Relaxed structures: P-3m1 Ge2As2Te5(0001) on P6322 BaAl2O4(0001)

7 cells of Ge2As2Te5(0001) on 4 of BaAl2O4(0001), with [1-540] along [11-20]; the film is strained by −4.7% and −4.7% in the plane and +4.9% along its normal. The learned potential PET-MAD placed the film on the substrate, for up to three pairs of terminations. DFT then relaxed up to 6 Å on each side of the interface, with the rest of the substrate held and the rest of the film rigid, and the same atoms of each slab alone.

The interface (40 Al, 28 As, 20 Ba, 28 Ge, 80 O and 70 Te atoms), relaxed in r2SCAN+rVV10:
266
Lattice="10.3668 0 0 -5.1834 8.9779 0 0 0 69.12" pbc="T T F"
O 2.599 1.495 6.957
O 7.783 1.495 6.957
O 0.008 5.984 6.957
O 5.191 5.984 6.957
Ba 5.179 -0.001 7.217
Ba 10.362 -0.001 7.217
Ba 2.587 4.488 7.217
Ba 7.77 4.488 7.217
Al 2.592 1.497 8.687
Al 7.775 1.497 8.687
Al 0 5.986 8.687
Al 5.183 5.986 8.687
O 3.359 0.008 9.272
O 8.542 0.008 9.272
O 0.914 1.577 9.263
O 6.098 1.577 9.263
O 3.496 2.909 9.269
O 8.68 2.909 9.269
O 0.767 4.497 9.272
O 5.95 4.497 9.272
O -1.678 6.066 9.263
O 3.506 6.066 9.263
O 0.904 7.398 9.269
O 6.088 7.398 9.269
Al -0.001 2.993 9.747
Al 5.182 2.993 9.747
Al -2.593 7.482 9.747
Al 2.591 7.482 9.747
Ba -0.001 0.001 11.487
Ba 5.183 0.001 11.487
O 0 2.989 11.487
O 5.184 2.989 11.487
Ba -2.593 4.49 11.487
Ba 2.591 4.49 11.487
O -2.591 7.478 11.487
O 2.592 7.478 11.487
Al 0 2.993 13.228
Al 5.183 2.993 13.228
Al -2.592 7.482 13.228
Al 2.592 7.482 13.228
O 1.823 0 13.705
O 7.006 0 13.705
O -0.911 1.579 13.705
O 4.272 1.579 13.705
O 1.68 2.91 13.705
O 6.864 2.91 13.705
O -0.769 4.489 13.705
O 4.415 4.489 13.705
O -3.503 6.068 13.705
O 1.68 6.068 13.705
O -0.911 7.399 13.705
O 4.272 7.399 13.705
Al 2.592 1.496 14.183
Al 7.775 1.496 14.183
Al 0 5.985 14.183
Al 5.183 5.985 14.183
Ba 0 0 15.922
Ba 5.183 0 15.922
O 2.592 1.496 15.922
O 7.775 1.496 15.922
Ba -2.592 4.489 15.922
Ba 2.592 4.489 15.922
O 0 5.985 15.922
O 5.183 5.985 15.922
Al 2.592 1.496 17.661
Al 7.775 1.496 17.661
Al 0 5.985 17.661
Al 5.183 5.985 17.661
O 3.361 0 18.139
O 8.544 0 18.139
O 0.911 1.579 18.139
O 6.095 1.579 18.139
O -1.68 2.91 18.139
O 3.503 2.91 18.139
O 0.769 4.489 18.139
O 5.952 4.489 18.139
O -1.68 6.068 18.139
O 3.503 6.068 18.139
O -4.272 7.399 18.139
O 0.911 7.399 18.139
Al 0 2.993 18.616
Al 5.183 2.993 18.616
Al -2.592 7.482 18.616
Al 2.592 7.482 18.616
Ba 0 0 20.355
Ba 5.183 0 20.355
O 0 2.993 20.355
O 5.183 2.993 20.355
Ba -2.592 4.489 20.355
Ba 2.592 4.489 20.355
O -2.592 7.482 20.355
O 2.592 7.482 20.355
Al 0 2.993 22.095
Al 5.183 2.993 22.095
Al -2.592 7.482 22.095
Al 2.592 7.482 22.095
O 1.823 0 22.572
O 7.006 0 22.572
O -0.911 1.579 22.572
O 4.272 1.579 22.572
O 1.68 2.91 22.572
O 6.864 2.91 22.572
O -0.769 4.489 22.572
O 4.415 4.489 22.572
O -3.503 6.068 22.572
O 1.68 6.068 22.572
O -0.911 7.399 22.572
O 4.272 7.399 22.572
Al 0.001 5.985 23.023
Al 2.591 1.495 23.058
Al 7.776 1.495 23.058
Al 5.183 5.987 23.057
O 0.016 5.988 24.746
O 2.585 1.48 24.805
O 7.801 1.493 24.805
Ba -2.577 4.492 24.784
Ba 2.565 4.506 24.788
O 5.184 6.014 24.803
Ba -0.015 8.95 24.789
Ba 5.176 8.975 24.811
Al -0.012 5.985 26.475
Al 2.57 1.482 26.555
Al 7.78 1.493 26.555
Al 5.166 5.999 26.553
O 0.734 4.478 26.887
O -1.7 6.09 26.851
O 0.907 7.39 26.902
O 0.901 1.596 27.014
O 6.091 1.596 26.971
O 3.496 2.888 27.002
O 8.697 2.888 27.036
O 5.914 4.485 26.978
O 3.49 6.099 27
O -1.873 8.963 27.03
O 3.323 8.971 27.037
O 6.09 7.378 27.056
Al 5.167 2.989 27.18
Al 0.001 3.005 27.302
Al -2.6 7.455 27.308
Al 2.554 7.482 27.302
Te -2.198 6.453 30.036
Te -5.143 8.934 29.99
Te 3.795 1.244 30.103
Te 7.419 2.544 30.107
Te 0.715 3.75 30.062
Te 4.457 5.051 30.106
Te 1.588 7.627 30.076
As 8.208 0.361 31.623
As 1.494 1.642 31.612
As 5.964 6.826 31.597
As 5.22 2.934 31.739
As -1.417 4.091 31.747
As -0.824 8.106 31.743
As 2.355 5.586 31.761
Te -0.701 2.097 33.577
Te 3.737 7.225 33.581
Te -2.933 8.503 33.582
Te 5.966 0.808 33.678
Te 2.991 3.367 33.681
Te 6.698 4.67 33.697
Te 0.037 5.944 33.698
Ge 3.745 1.227 35.413
Ge 7.448 2.51 35.413
Ge 0.784 3.792 35.413
Ge 4.486 5.075 35.413
Ge -2.178 6.357 35.413
Ge 1.524 7.64 35.413
Ge -5.14 8.922 35.413
Te 8.187 0.381 37.263
Te 1.523 1.663 37.263
Te 5.225 2.946 37.263
Te -1.439 4.228 37.263
Te 2.263 5.511 37.263
Te 5.966 6.793 37.263
Te -0.699 8.076 37.263
Ge 5.966 0.799 39.114
Ge -0.698 2.082 39.114
Ge 3.004 3.365 39.114
Ge 6.706 4.647 39.114
Ge 0.042 5.93 39.114
Ge 3.744 7.212 39.114
Ge -2.92 8.495 39.114
Te 3.744 1.235 40.889
Te 7.446 2.518 40.889
Te 0.781 3.8 40.889
Te 4.484 5.083 40.889
Te -2.18 6.366 40.889
Te 1.522 7.648 40.889
Te -5.142 8.931 40.889
As 8.188 0.371 42.836
As 1.524 1.654 42.836
As 5.226 2.937 42.836
As -1.438 4.219 42.836
As 2.264 5.502 42.836
As 5.967 6.784 42.836
As -0.698 8.067 42.836
Te 5.966 0.806 44.465
Te -0.699 2.088 44.465
Te 3.004 3.371 44.465
Te 6.706 4.654 44.465
Te 0.042 5.936 44.465
Te 3.744 7.219 44.465
Te -2.92 8.501 44.465
Te 3.745 1.233 47.77
Te 7.447 2.515 47.77
Te 0.783 3.798 47.77
Te 4.485 5.08 47.77
Te -2.179 6.363 47.77
Te 1.523 7.646 47.77
Te -5.141 8.928 47.77
As 8.189 0.373 49.4
As 1.524 1.656 49.4
As 5.227 2.938 49.4
As -1.437 4.221 49.4
As 2.265 5.503 49.4
As 5.967 6.786 49.4
As -0.697 8.069 49.4
Te 5.966 0.807 51.348
Te -0.699 2.089 51.348
Te 3.004 3.372 51.348
Te 6.706 4.654 51.348
Te 0.042 5.937 51.348
Te 3.744 7.219 51.348
Te -2.92 8.502 51.348
Ge 3.745 1.227 53.123
Ge 7.448 2.51 53.123
Ge 0.784 3.792 53.123
Ge 4.486 5.075 53.123
Ge -2.178 6.357 53.123
Ge 1.524 7.64 53.123
Ge -5.14 8.922 53.123
Te 8.187 0.381 54.973
Te 1.523 1.663 54.973
Te 5.225 2.946 54.973
Te -1.439 4.228 54.973
Te 2.263 5.511 54.973
Te 5.966 6.793 54.973
Te -0.699 8.076 54.973
Ge 5.966 0.799 56.824
Ge -0.698 2.082 56.824
Ge 3.004 3.365 56.824
Ge 6.706 4.647 56.824
Ge 0.042 5.93 56.824
Ge 3.744 7.212 56.824
Ge -2.92 8.495 56.824
Te 3.746 1.236 58.598
Te 7.449 2.519 58.598
Te 0.784 3.802 58.598
Te 4.487 5.084 58.598
Te -2.178 6.367 58.598
Te 1.525 7.649 58.598
Te -5.139 8.932 58.598
As 8.19 0.374 60.502
As 1.526 1.657 60.502
As 5.228 2.939 60.502
As -1.436 4.222 60.502
As 2.266 5.504 60.502
As 5.969 6.787 60.502
As -0.696 8.069 60.502
Te 5.966 0.807 62.156
Te -0.698 2.09 62.156
Te 3.004 3.372 62.156
Te 6.707 4.655 62.156
Te 0.043 5.937 62.156
Te 3.745 7.22 62.156
Te -2.92 8.502 62.156

The strained slab of P-3m1 Ge2As2Te5(0001) alone (28 As, 28 Ge and 70 Te atoms), relaxed in r2SCAN+rVV10:
126
Lattice="10.3668 0 0 -5.1834 8.9779 0 0 0 46.08" pbc="T T F"
Te 3.746 1.235 7.027
Te 7.448 2.518 7.026
Te 0.784 3.8 7.027
Te 4.487 5.083 7.026
Te -2.178 6.365 7.026
Te 1.525 7.648 7.026
Te -5.14 8.931 7.027
As 8.185 0.373 8.631
As 1.521 1.655 8.631
As 5.223 2.938 8.631
As -1.441 4.22 8.631
As 2.262 5.503 8.631
As 5.964 6.785 8.631
As -0.7 8.067 8.631
Te 5.962 0.811 10.566
Te -0.703 2.094 10.566
Te 3 3.376 10.566
Te 6.702 4.659 10.566
Te 0.038 5.941 10.566
Te 3.74 7.224 10.566
Te -2.924 8.506 10.566
Ge 3.747 1.227 12.337
Ge 7.449 2.509 12.337
Ge 0.785 3.792 12.337
Ge 4.487 5.074 12.337
Ge -2.177 6.357 12.337
Ge 1.525 7.639 12.337
Ge -5.139 8.922 12.337
Te 8.188 0.38 14.187
Te 1.524 1.662 14.187
Te 5.226 2.945 14.187
Te -1.438 4.228 14.187
Te 2.264 5.51 14.187
Te 5.967 6.793 14.187
Te -0.698 8.075 14.187
Ge 5.967 0.799 16.038
Ge -0.697 2.081 16.038
Ge 3.005 3.364 16.038
Ge 6.707 4.646 16.038
Ge 0.043 5.929 16.038
Ge 3.745 7.212 16.038
Ge -2.919 8.494 16.038
Te 3.744 1.235 17.813
Te 7.447 2.517 17.813
Te 0.782 3.8 17.813
Te 4.485 5.082 17.813
Te -2.179 6.365 17.813
Te 1.523 7.648 17.813
Te -5.141 8.93 17.813
As 8.189 0.371 19.76
As 1.525 1.653 19.76
As 5.227 2.936 19.76
As -1.437 4.218 19.76
As 2.265 5.501 19.76
As 5.968 6.784 19.76
As -0.697 8.066 19.76
Te 5.967 0.805 21.388
Te -0.698 2.088 21.388
Te 3.005 3.37 21.388
Te 6.707 4.653 21.388
Te 0.043 5.936 21.388
Te 3.745 7.218 21.388
Te -2.919 8.501 21.388
Te 3.746 1.232 24.694
Te 7.448 2.515 24.694
Te 0.784 3.797 24.694
Te 4.486 5.08 24.694
Te -2.178 6.362 24.694
Te 1.524 7.645 24.694
Te -5.14 8.927 24.694
As 8.19 0.373 26.324
As 1.526 1.655 26.324
As 5.228 2.938 26.324
As -1.437 4.22 26.324
As 2.266 5.503 26.324
As 5.968 6.785 26.324
As -0.696 8.068 26.324
Te 5.967 0.806 28.271
Te -0.697 2.089 28.271
Te 3.005 3.371 28.271
Te 6.707 4.654 28.271
Te 0.043 5.936 28.271
Te 3.745 7.219 28.271
Te -2.919 8.501 28.271
Ge 3.747 1.227 30.046
Ge 7.449 2.509 30.046
Ge 0.785 3.792 30.046
Ge 4.487 5.074 30.046
Ge -2.177 6.357 30.046
Ge 1.525 7.639 30.046
Ge -5.139 8.922 30.046
Te 8.188 0.38 31.896
Te 1.524 1.662 31.896
Te 5.226 2.945 31.896
Te -1.438 4.228 31.896
Te 2.264 5.51 31.896
Te 5.967 6.793 31.896
Te -0.698 8.075 31.896
Ge 5.967 0.799 33.747
Ge -0.697 2.081 33.747
Ge 3.005 3.364 33.747
Ge 6.707 4.646 33.747
Ge 0.043 5.929 33.747
Ge 3.745 7.212 33.747
Ge -2.919 8.494 33.747
Te 3.747 1.236 35.521
Te 7.45 2.518 35.521
Te 0.785 3.801 35.521
Te 4.488 5.084 35.521
Te -2.176 6.366 35.521
Te 1.526 7.649 35.521
Te -5.138 8.931 35.521
As 8.191 0.373 37.426
As 1.527 1.656 37.426
As 5.229 2.938 37.426
As -1.435 4.221 37.426
As 2.267 5.503 37.426
As 5.97 6.786 37.426
As -0.695 8.069 37.426
Te 5.967 0.806 39.079
Te -0.697 2.089 39.079
Te 3.005 3.372 39.079
Te 6.708 4.654 39.079
Te 0.044 5.937 39.079
Te 3.746 7.219 39.079
Te -2.918 8.502 39.079

The interface (40 Al, 28 As, 20 Ba, 28 Ge, 80 O and 70 Te atoms), relaxed in r2SCAN+rVV10:
266
Lattice="10.3668 0 0 -5.1834 8.9779 0 0 0 69.12" pbc="T T F"
Al 2.585 1.495 6.9
Al 7.768 1.495 6.9
Al -0.007 5.984 6.9
Al 5.177 5.984 6.9
O 3.333 0.004 7.118
O 8.517 0.004 7.118
O 0.919 1.592 7.111
O 6.102 1.592 7.111
O 3.5 2.888 7.131
O 8.683 2.888 7.131
O 0.742 4.493 7.118
O 5.925 4.493 7.118
O -1.673 6.081 7.111
O 3.511 6.081 7.111
O 0.908 7.376 7.131
O 6.091 7.376 7.131
Al -0.005 2.991 7.551
Al 5.178 2.991 7.551
Al -2.597 7.48 7.551
Al 2.587 7.48 7.551
Ba 5.179 -0.001 9.284
Ba 10.362 -0.001 9.284
O 0.004 2.99 9.3
O 5.188 2.99 9.3
Ba 2.587 4.488 9.284
Ba 7.771 4.488 9.284
O -2.587 7.479 9.3
O 2.596 7.479 9.3
Al 0 2.993 11.039
Al 5.183 2.993 11.039
Al -2.592 7.482 11.039
Al 2.592 7.482 11.039
O 1.823 0 11.516
O 7.006 0 11.516
O -0.911 1.579 11.516
O 4.272 1.579 11.516
O 1.68 2.91 11.516
O 6.864 2.91 11.516
O -0.769 4.489 11.516
O 4.415 4.489 11.516
O -3.503 6.068 11.516
O 1.68 6.068 11.516
O -0.911 7.399 11.516
O 4.272 7.399 11.516
Al 2.592 1.496 11.994
Al 7.775 1.496 11.994
Al 0 5.985 11.994
Al 5.183 5.985 11.994
Ba 0 0 13.733
Ba 5.183 0 13.733
O 2.592 1.496 13.733
O 7.775 1.496 13.733
Ba -2.592 4.489 13.733
Ba 2.592 4.489 13.733
O 0 5.985 13.733
O 5.183 5.985 13.733
Al 2.592 1.496 15.472
Al 7.775 1.496 15.472
Al 0 5.985 15.472
Al 5.183 5.985 15.472
O 3.361 0 15.95
O 8.544 0 15.95
O 0.911 1.579 15.95
O 6.095 1.579 15.95
O -1.68 2.91 15.95
O 3.503 2.91 15.95
O 0.769 4.489 15.95
O 5.952 4.489 15.95
O -1.68 6.068 15.95
O 3.503 6.068 15.95
O -4.272 7.399 15.95
O 0.911 7.399 15.95
Al 0 2.993 16.427
Al 5.183 2.993 16.427
Al -2.592 7.482 16.427
Al 2.592 7.482 16.427
Ba 0 0 18.166
Ba 5.183 0 18.166
O 0 2.993 18.166
O 5.183 2.993 18.166
Ba -2.592 4.489 18.166
Ba 2.592 4.489 18.166
O -2.592 7.482 18.166
O 2.592 7.482 18.166
Al 0 2.993 19.906
Al 5.183 2.993 19.906
Al -2.592 7.482 19.906
Al 2.592 7.482 19.906
O 1.823 0 20.383
O 7.006 0 20.383
O -0.911 1.579 20.383
O 4.272 1.579 20.383
O 1.68 2.91 20.383
O 6.864 2.91 20.383
O -0.769 4.489 20.383
O 4.415 4.489 20.383
O -3.503 6.068 20.383
O 1.68 6.068 20.383
O -0.911 7.399 20.383
O 4.272 7.399 20.383
Al 2.592 1.496 20.861
Al 7.775 1.496 20.861
Al 0 5.985 20.861
Al 5.183 5.985 20.861
Ba -0.004 0.006 22.602
Ba 5.19 0 22.598
O 2.472 1.476 22.597
O 7.773 1.496 22.608
Ba 2.592 4.49 22.574
Ba 7.769 4.481 22.601
O 5.26 5.893 22.6
O 0.046 6.102 22.597
Al 2.567 1.518 24.333
Al 0.031 5.994 24.334
Al 5.174 5.954 24.339
Al 7.772 1.497 24.359
O 3.524 2.941 24.679
O 0.78 4.451 24.678
O 3.463 6.073 24.686
O 3.35 0 24.758
O 6.091 1.601 24.838
O -1.666 2.902 24.836
O -1.677 6.069 24.756
O 6.092 7.394 24.77
O 3.343 8.969 24.838
O 0.935 1.589 24.979
O 5.926 4.507 24.992
O 0.909 7.366 24.989
Al -2.593 7.478 25.302
Al 0.005 3.034 25.399
Al 5.136 2.979 25.408
Al 2.628 7.454 25.408
Ba 2.582 4.48 26.835
Ba 5.006 0.087 26.854
Ba -2.42 4.595 26.869
Ba 5.193 8.796 26.87
O -2.577 7.473 27.044
O 4.844 2.762 27.11
O -0.033 3.376 27.105
O 2.954 7.329 27.114
Te 3.078 2.43 30.091
Te 0.131 5.011 30.078
Te 3.821 6.282 30.082
Te -2.843 7.572 30.11
Te -0.647 1.186 30.203
Te 6.752 3.693 30.201
Te 0.899 8.844 30.259
As 0.913 2.85 31.691
As 4.52 4.21 31.712
As -2.132 5.417 31.745
As 1.569 6.65 31.739
As 3.808 0.256 31.791
As 5.335 7.997 31.755
As 7.522 1.58 31.916
Te 1.582 0.731 33.666
Te 5.288 2.007 33.725
Te -1.363 3.311 33.718
Te 2.336 4.571 33.718
Te 6.038 5.853 33.664
Te -0.625 7.146 33.67
Te 3.078 8.419 33.721
Ge -0.621 1.144 35.473
Ge 3.081 2.427 35.473
Ge 6.784 3.709 35.473
Ge 0.119 4.992 35.473
Ge 3.822 6.274 35.473
Ge -2.843 7.557 35.473
Ge 0.86 8.84 35.473
Te 3.82 0.298 37.323
Te 7.523 1.58 37.323
Te 0.859 2.863 37.323
Te 4.561 4.145 37.323
Te -2.103 5.428 37.323
Te 1.599 6.71 37.323
Te 5.301 7.993 37.323
Ge 1.599 0.717 39.174
Ge 5.302 1.999 39.174
Ge -1.363 3.282 39.174
Ge 2.34 4.564 39.174
Ge 6.042 5.847 39.174
Ge -0.622 7.129 39.174
Ge 3.08 8.412 39.174
Te -0.623 1.152 40.949
Te 3.079 2.435 40.949
Te 6.782 3.717 40.949
Te 0.117 5 40.949
Te 3.82 6.283 40.949
Te -2.845 7.565 40.949
Te 0.858 8.848 40.949
As 3.821 0.288 42.896
As 7.524 1.571 42.896
As 0.86 2.854 42.896
As 4.562 4.136 42.896
As -2.102 5.419 42.896
As 1.6 6.701 42.896
As 5.303 7.984 42.896
Te 1.599 0.723 44.525
Te 5.301 2.006 44.525
Te -1.363 3.288 44.525
Te 2.339 4.571 44.525
Te 6.042 5.853 44.525
Te -0.622 7.136 44.525
Te 3.08 8.418 44.525
Te -0.622 1.15 47.83
Te 3.081 2.432 47.83
Te 6.783 3.715 47.83
Te 0.119 4.997 47.83
Te 3.821 6.28 47.83
Te -2.843 7.563 47.83
Te 0.859 8.845 47.83
As 3.822 0.29 49.46
As 7.525 1.573 49.46
As 0.86 2.855 49.46
As 4.563 4.138 49.46
As -2.102 5.421 49.46
As 1.601 6.703 49.46
As 5.303 7.986 49.46
Te 1.599 0.724 51.407
Te 5.302 2.006 51.407
Te -1.363 3.289 51.407
Te 2.34 4.571 51.407
Te 6.042 5.854 51.407
Te -0.622 7.136 51.407
Te 3.08 8.419 51.407
Ge -0.621 1.144 53.182
Ge 3.081 2.427 53.182
Ge 6.784 3.709 53.182
Ge 0.119 4.992 53.182
Ge 3.822 6.274 53.182
Ge -2.843 7.557 53.182
Ge 0.86 8.84 53.182
Te 3.82 0.298 55.032
Te 7.523 1.58 55.032
Te 0.859 2.863 55.032
Te 4.561 4.145 55.032
Te -2.103 5.428 55.032
Te 1.599 6.71 55.032
Te 5.301 7.993 55.032
Ge 1.599 0.717 56.883
Ge 5.302 1.999 56.883
Ge -1.363 3.282 56.883
Ge 2.34 4.564 56.883
Ge 6.042 5.847 56.883
Ge -0.622 7.129 56.883
Ge 3.08 8.412 56.883
Te -0.62 1.154 58.658
Te 3.082 2.436 58.658
Te 6.784 3.719 58.658
Te 0.12 5.001 58.658
Te 3.823 6.284 58.658
Te -2.842 7.566 58.658
Te 0.861 8.849 58.658
As 3.823 0.291 60.562
As 7.526 1.573 60.562
As 0.861 2.856 60.562
As 4.564 4.139 60.562
As -2.1 5.421 60.562
As 1.602 6.704 60.562
As 5.304 7.986 60.562
Te 1.6 0.724 62.216
Te 5.302 2.007 62.216
Te -1.362 3.289 62.216
Te 2.34 4.572 62.216
Te 6.043 5.854 62.216
Te -0.622 7.137 62.216
Te 3.081 8.419 62.216
